Relaxed structures from a DFT study of an O vacancy near the interface of monoclinic HfO2(001) on amorphous SiO2

They can include metastable forms and reference structures, such as a clean host or a free molecule. Learned potentials proposed many of the starting structures, and made any amorphous part.

A periodic cell (Hf100O355Si78, charge +1, net moment 1 μB), relaxed in HSE06:
533
Lattice="11.5873 11.5557 0 -11.3424 11.5557 0 0 0 26.6217" pbc="T T T"
O 0.665 15.623 0.034
O 0.936 18.287 -0.001
O -0.969 1.832 0.101
O 0.535 4.07 0.054
O 2.899 8.641 0.08
O 8.152 8.726 0.076
O -3.501 8.848 0.111
O -8.031 11.284 0.08
O 3.489 11.318 0.085
O -0.831 13.374 0.102
O 1.209 6.731 0.218
O 2.925 20.097 0.165
O -5.229 15.685 0.309
O 6.29 15.706 0.318
O 0.638 20.836 0.424
O -1.813 5.297 0.535
O 0.613 9.303 0.511
O -8.559 13.825 0.519
O 2.924 13.847 0.531
O -1.726 16.739 0.519
O -3.875 11.806 0.617
O 7.578 11.828 0.628
O -5.932 7.027 0.699
O 5.495 7.037 0.722
Hf -5.76 11.408 0.671
Hf 5.692 11.387 0.711
Hf 3.582 6.782 0.919
Hf -1.44 9.016 0.976
Hf 3.787 18.35 1.03
Hf -1.323 20.709 1.117
Hf 0.785 2.231 1.222
Hf 0.919 13.778 1.219
Hf -3.701 4.51 1.253
Hf -3.632 16.017 1.251
Hf -2.206 12.34 1.405
Hf 9.226 12.4 1.418
Hf -6.648 14.729 1.392
Hf 4.87 14.736 1.404
Hf 0.234 17.136 1.546
Hf 0.144 5.587 1.589
Hf -9.06 10.096 1.561
Hf 2.421 10.09 1.55
Hf -4.605 8.017 1.69
Hf 6.857 7.978 1.677
O 3.62 4.912 1.758
O -10.158 11.857 1.778
O 1.339 11.865 1.781
O -3.045 14.226 1.808
O 8.445 14.264 1.824
O 3.807 16.469 1.797
O -5.606 9.738 1.893
O 5.932 9.73 1.918
O -0.819 18.9 1.892
O -0.82 7.354 2.013
O -1.32 10.691 2.401
O 10.125 10.709 2.41
O -5.88 12.993 2.362
O 5.61 13.001 2.374
O 0.913 3.771 2.543
O -3.712 6.179 2.472
O 1.042 15.338 2.526
O -3.585 17.717 2.451
O 3.305 8.35 2.557
O -8.15 8.367 2.586
O -0.636 1.74 2.746
O -2.831 8.671 2.724
O -0.508 13.301 2.732
O 1.816 17.858 2.713
O 1.671 6.264 2.842
O 8.615 8.699 2.764
O -7.628 10.953 2.786
O 3.9 10.955 2.759
O -5.042 15.568 2.831
O 6.441 15.578 2.836
O -1.13 5.117 3.233
O -7.806 14.406 3.225
O 3.675 14.411 3.237
O -0.988 16.693 3.223
O 1.336 21.274 3.227
O 1.271 9.737 3.27
O -3.189 12.109 3.281
O 8.274 12.124 3.295
O -5.598 7.569 3.463
O 5.905 7.571 3.466
Hf 2.625 4.623 3.704
Hf -1.953 6.967 3.72
Hf 4.849 9.339 3.748
Hf -11.108 11.574 3.676
Hf 0.351 11.555 3.654
Hf -4.185 13.841 3.69
Hf 7.271 13.86 3.715
Hf 2.746 16.18 3.673
Hf -1.857 18.519 3.708
Hf -6.615 9.357 3.756
Hf -7.36 12.61 4.034
Hf 4.101 12.605 4.038
Hf 1.78 7.929 4.135
Hf -2.782 10.303 4.109
Hf 8.643 10.318 4.149
Hf 1.903 19.484 4.123
Hf -0.598 3.36 4.167
Hf -5.143 5.691 4.185
Hf -0.472 14.912 4.151
Hf -5.024 17.237 4.183
O -9.395 12.335 4.416
O 2.073 12.339 4.408
O -2.599 3.039 4.518
O 4.329 5.386 4.484
O -4.794 10.018 4.463
O 6.653 10.02 4.492
O -2.477 14.602 4.495
O 4.444 16.946 4.481
O -0.116 19.14 4.508
O -0.226 7.559 4.573
O -0.905 10.559 5.047
O 10.544 10.572 5.045
O -5.471 12.874 5.032
O 5.991 12.874 5.045
O 1.314 3.642 5.103
O -3.243 5.936 5.121
O 1.44 15.199 5.09
O -3.117 17.494 5.105
O -7.814 8.258 5.16
O 3.656 8.251 5.155
O -0.295 1.473 5.343
O -7.072 10.729 5.346
O 4.378 10.724 5.344
O -0.176 13.029 5.33
O 2.08 6.079 5.422
O -2.498 8.387 5.375
O -4.725 15.337 5.386
O 6.736 15.337 5.392
O 2.182 17.645 5.367
O -2.377 19.943 5.383
O 1.373 8.969 5.919
O -3.174 11.305 5.921
O 8.276 11.306 5.95
O -7.738 13.608 5.894
O 3.727 13.596 5.905
O -0.837 15.939 5.945
O 1.491 20.541 5.887
O -0.959 4.389 5.96
O -5.507 6.605 6.044
O 5.965 6.598 6.042
Hf 1.605 1.746 6.297
Hf -5.17 10.962 6.301
Hf 6.269 10.964 6.32
Hf 1.725 13.294 6.286
Hf -2.851 15.611 6.348
Hf -0.48 20.182 6.334
Hf -2.974 4.06 6.359
Hf 3.937 6.358 6.385
Hf -0.601 8.621 6.351
Hf 4.053 17.917 6.368
Hf -8.352 9.659 6.747
Hf 3.109 9.656 6.749
Hf -1.426 11.979 6.715
Hf 10.035 11.983 6.727
Hf -6.016 14.311 6.723
Hf 5.443 14.312 6.729
Hf 0.781 5.071 6.799
Hf -3.757 7.352 6.798
Hf 0.901 16.62 6.78
Hf -3.637 18.909 6.799
O -9.32 11.45 7.04
O 2.141 11.446 7.04
O 4.378 4.537 7.146
O -4.739 9.128 7.105
O 6.719 9.127 7.112
O -2.365 13.794 7.128
O 9.101 13.797 7.142
O 4.494 16.095 7.138
O -0.139 6.859 7.243
O -0.025 18.414 7.208
O -0.58 10.279 7.644
O -0.459 21.83 7.636
O 1.656 3.354 7.713
O -5.13 12.605 7.655
O 6.33 12.608 7.669
O 1.779 14.911 7.704
O -2.888 5.657 7.771
O -7.461 7.959 7.763
O 4.005 7.96 7.766
O -2.768 17.211 7.76
O -6.675 10.517 7.928
O 4.787 10.521 7.934
O 0.232 12.846 7.946
O 0.11 1.287 7.951
O 2.457 5.913 8.044
O -2.104 8.192 8.034
O -4.314 15.177 7.992
O 7.149 15.181 7.997
O 2.57 17.475 8.015
O -1.98 19.746 8.032
O 2.014 9.302 8.509
O -2.51 11.638 8.514
O 8.961 11.641 8.527
O -7.061 13.985 8.531
O 4.405 13.993 8.542
O 2.126 20.853 8.49
O -0.304 4.708 8.62
O -0.18 16.265 8.602
O -4.794 7.035 8.676
O 6.671 7.034 8.678
Hf -5.792 8.807 8.942
Hf 5.67 8.805 8.949
Hf -10.372 11.111 8.878
Hf 1.093 11.114 8.879
Hf -3.426 13.427 8.904
Hf 8.036 13.428 8.913
Hf 3.33 4.207 8.981
Hf 3.447 15.768 8.971
Hf -1.229 6.513 9.077
Hf -1.108 18.067 9.063
Hf -6.637 12.152 9.287
Hf 4.824 12.156 9.296
Hf 0.16 2.895 9.381
Hf -4.362 5.208 9.443
Hf -2.083 9.832 9.363
Hf 9.379 9.827 9.365
Hf 0.285 14.452 9.373
Hf -4.24 16.76 9.44
Hf 2.493 7.554 9.462
Hf 2.616 19.111 9.451
O -4.07 9.537 9.729
O 7.392 9.539 9.731
O -8.633 11.809 9.664
O 2.83 11.819 9.666
O -1.825 2.437 9.875
O 0.533 7.099 9.928
O -1.7 13.996 9.864
O -6.243 16.444 9.865
O 5.218 16.451 9.859
O 0.652 18.66 9.909
O -0.205 10.138 10.201
O -0.084 21.691 10.198
O 2.022 3.182 10.304
O -4.753 12.402 10.251
O 6.711 12.401 10.26
O 2.147 14.741 10.302
O -2.498 5.374 10.394
O -7.034 7.74 10.385
O 4.43 7.737 10.392
O -2.373 16.931 10.384
O 0.469 0.992 10.547
O -6.322 10.231 10.51
O 5.138 10.23 10.515
O 0.59 12.552 10.548
O -3.999 14.847 10.53
O 7.461 14.847 10.536
O 2.841 5.601 10.639
O 2.955 17.164 10.623
O -1.766 7.914 10.73
O -1.646 19.47 10.724
O 2.114 8.83 11.11
O 8.972 10.948 11.141
O -2.493 10.954 11.134
O -7.024 13.181 11.06
O 4.441 13.177 11.072
O 2.237 20.39 11.094
O -0.087 15.43 11.245
O -0.211 3.867 11.255
O -4.748 6.12 11.513
Hf -9.021 12.767 11.527
Hf 2.442 12.768 11.533
O -4.623 17.67 11.51
Hf -2.247 3.623 11.593
Hf 4.713 5.92 11.633
Hf -4.4 10.46 11.605
Hf 7.063 10.461 11.609
Hf -2.122 15.18 11.586
Hf 4.833 17.481 11.624
Hf 0.117 8.246 11.717
Hf 0.237 19.805 11.705
Hf -0.707 11.534 11.833
Hf 10.757 11.535 11.834
Hf -5.212 13.756 11.795
Hf 6.252 13.757 11.803
Hf -7.609 9.468 11.895
Hf 3.856 9.464 11.905
Hf 1.554 4.593 12.036
Hf 1.678 16.152 12.029
O -8.444 11.139 12.338
O 3.019 11.138 12.34
Hf -3.055 7.032 12.396
O -3.941 8.761 12.375
O 7.519 8.758 12.373
Hf -2.935 18.586 12.391
O -6.332 15.415 12.492
O 5.132 15.416 12.487
O 1.464 6.864 12.573
O 1.584 18.429 12.565
O -0.453 9.835 12.706
O -0.322 21.39 12.702
O 2.542 2.89 12.842
O -1.706 13.209 12.792
O 9.756 13.205 12.8
O 2.665 14.451 12.848
O -4.135 12.229 12.874
O 7.326 12.228 12.882
O -7.461 7.707 12.99
O 4.006 7.699 12.997
O -3.727 14.628 13.038
O 7.737 14.626 13.045
O -2.121 4.948 13.082
O -6.01 10.511 13.083
O 5.453 10.513 13.086
O -1.994 16.502 13.08
O -0.981 7.069 13.179
O -10.651 12.208 13.151
O 0.813 12.204 13.154
O -0.862 18.628 13.174
O 3.286 5.382 13.276
O 3.406 16.948 13.261
Si -7.347 14.664 13.542
Si 4.12 14.672 13.546
Si 2.717 6.875 13.592
O -6.561 13.158 13.588
O 4.898 13.161 13.607
Si -3.093 13.262 13.644
O 0.591 16.336 13.645
Si 2.837 18.44 13.583
O 0.466 4.774 13.651
Si 8.369 13.26 13.652
Si -0.883 5.578 13.937
Si -0.759 17.138 13.934
Si -6.311 11.613 14.232
Si 5.15 11.611 14.239
O 1.596 9.815 14.266
O 1.724 21.38 14.266
O -3.398 6.93 14.369
O -3.289 18.475 14.361
Si -10.644 11.281 14.466
Si 0.82 11.274 14.468
O 2.299 7.399 15.065
O -0.685 11.012 15.058
O 10.779 11.014 15.051
O -7.549 11.071 15.07
O 3.917 11.051 15.073
O -7.461 15.053 15.059
O 4.03 15.103 15.054
O 2.424 18.964 15.058
O -3.145 13.238 15.266
O 8.314 13.236 15.273
O -5.208 11.813 15.379
O 6.255 11.805 15.387
O -1.07 5.366 15.532
Si 1.606 8.791 15.535
O 8.972 9.086 15.54
O -0.935 16.937 15.532
Si 1.739 20.357 15.535
O -2.51 9.105 15.562
O -9.842 11.96 15.719
O 1.629 11.951 15.718
Si -3.241 7.657 15.782
Si -3.128 19.21 15.768
O 0.061 8.638 15.955
Si -1.119 9.765 16.011
O 0.197 20.206 15.964
Si -0.994 21.321 16.002
Si -4.455 12.948 16.23
Si 7.006 12.941 16.238
Si -8.571 11.132 16.301
Si 2.894 11.114 16.303
O -4.695 7.838 16.438
O 6.762 7.886 16.414
O -5.341 14.304 16.428
O 6.112 14.29 16.443
Si -6.737 15.141 16.485
Si 4.721 15.135 16.5
O -9.003 9.6 16.674
O 2.45 9.586 16.676
O 4.763 5.166 16.756
O 4.9 16.7 16.83
O -2.426 6.888 16.982
O -2.341 18.422 16.974
Si -1.21 5.834 17.068
Si -1.105 17.392 17.071
O -1.233 10.311 17.509
O 10.204 10.317 17.495
O -7.799 14.533 17.525
O 3.629 14.503 17.495
O 0.163 6.536 17.554
O -6.905 7.709 17.647
O -7.944 11.888 17.567
O 3.526 11.862 17.572
O 0.244 18.123 17.581
O 4.572 7.704 17.665
O -4.147 12.336 17.692
O 7.321 12.331 17.698
Si -5.399 8.319 17.79
Si 6.078 8.319 17.793
Si 4.199 6.143 17.923
O -5.161 9.906 17.854
O 6.298 9.904 17.91
Si 4.302 17.713 17.947
O 2.624 5.983 18.139
O 2.719 17.562 18.106
O -1.458 4.671 18.21
O -1.336 16.219 18.209
Si 3.181 13.234 18.366
Si -8.274 13.257 18.373
O 1.493 1.733 18.687
Si -4.446 11.081 18.703
Si 7.023 11.094 18.729
O 1.608 13.241 18.691
Si 1.197 6.354 18.771
Si 1.303 17.919 18.772
Si -1.416 10.574 19.075
Si 10.051 10.591 19.062
O 4.989 5.638 19.237
O -4.855 7.725 19.211
O 6.664 7.676 19.176
O 5.039 17.264 19.31
O -3.014 10.682 19.363
O 8.461 10.703 19.382
O 10.864 11.931 19.422
O -0.62 11.918 19.454
O 1.315 7.71 19.62
O 1.43 19.259 19.647
Si -0.772 4.377 19.679
O 0.637 5.176 19.724
O -7.386 13.281 19.704
O 4.077 13.288 19.69
Si -0.637 15.918 19.673
O 0.769 16.72 19.712
Si 0.374 1.476 19.832
Si 0.494 13.008 19.846
O -0.733 9.375 19.929
O -5.533 11.383 19.857
O 5.958 11.425 19.893
O -0.609 20.945 19.911
O -0.467 2.832 19.99
Si 6.145 6.415 20.038
O -0.332 14.375 19.981
Si -5.366 6.47 20.09
O -4.125 5.486 20.337
O -3.964 16.99 20.322
Si 0.715 8.906 20.493
O -9.662 10.117 20.456
O 1.804 10.115 20.453
Si 0.827 20.473 20.493
Si -6.54 12.327 20.682
Si 4.92 12.358 20.693
O -1.703 4.862 20.912
O -1.552 16.397 20.922
O 1.293 12.546 21.2
O -10.169 12.561 21.182
Si -3.162 5.026 21.546
O 5.454 6.809 21.461
O -6.017 6.859 21.533
O -5.525 13.244 21.525
O 5.896 13.307 21.545
Si -3.018 16.53 21.543
Si -9.288 11.242 21.572
Si 2.183 11.228 21.58
O -7.681 11.531 21.551
O 3.785 11.541 21.55
O 0.55 8.46 22.047
O -6.114 15.735 21.977
O 5.299 15.792 22.038
O -3.597 15.111 22.132
O 7.832 15.169 22.136
O 0.632 20.051 22.052
Si -5.101 14.533 22.367
Si 6.332 14.592 22.387
Si 5.014 5.685 22.535
Si 5.146 17.298 22.623
O -3.165 6.19 22.697
O -3.051 17.688 22.701
O -9.794 10.633 23.013
O 1.706 10.595 23.019
O 3.523 5.798 23.079
O 3.679 17.467 23.221
Si 0.748 9.312 23.403
Si 0.873 20.889 23.406
O -5.382 17.398 23.838
O -5.448 5.847 23.893
O -5.287 14.021 23.903
O 6.18 14.074 23.924
Si -4.051 6.611 24
O -0.69 9.775 23.955
Si -3.961 18.098 23.985
O -0.555 21.287 24.057
O 7.2 8.111 24.279
O -4.321 8.174 24.257
O -1.174 12.226 24.327
O 10.291 12.223 24.322
O 1.821 16.221 24.327
O -0.229 2.972 24.416
O 1.705 4.666 24.363
O -0.08 14.502 24.408
Si 3.217 5.157 24.542
O -3.176 10.422 24.503
O 8.301 10.388 24.503
O 1.347 8.394 24.593
O -7.816 12.962 24.587
O 3.665 13.012 24.599
Si 3.31 16.737 24.623
O 1.528 19.972 24.562
O -0.684 16.983 24.712
O -0.75 5.488 24.765
Si -1.642 10.746 24.8
Si 9.821 10.758 24.822
Si -6.543 13.967 24.893
Si 4.936 14.013 24.926
O -7.217 15.421 24.921
O 4.257 15.47 24.992
Si 0.458 15.885 25.046
Si 0.332 4.344 25.067
Si -0.362 1.602 25.207
Si -0.223 13.138 25.21
O -3.303 6.033 25.319
Si 7.359 9.348 25.319
Si -4.172 9.415 25.297
O -3.26 17.451 25.312
O 3.467 6.205 25.689
O -5.512 10.185 25.72
O -10.212 12.621 25.683
O 1.278 12.619 25.696
Si -1.764 6.208 25.785
O 6.033 10.076 25.823
Si -1.713 17.627 25.768
O 3.4 17.725 25.849
O -1.296 7.709 26.021
Si -8.576 12.625 25.979
Si 2.915 12.651 25.991
Si 1.399 8.208 26.189
Si 1.469 19.727 26.152
O -1.474 10.753 26.419
O 9.953 10.782 26.441
O -6.146 13.36 26.366
O 5.345 13.378 26.382
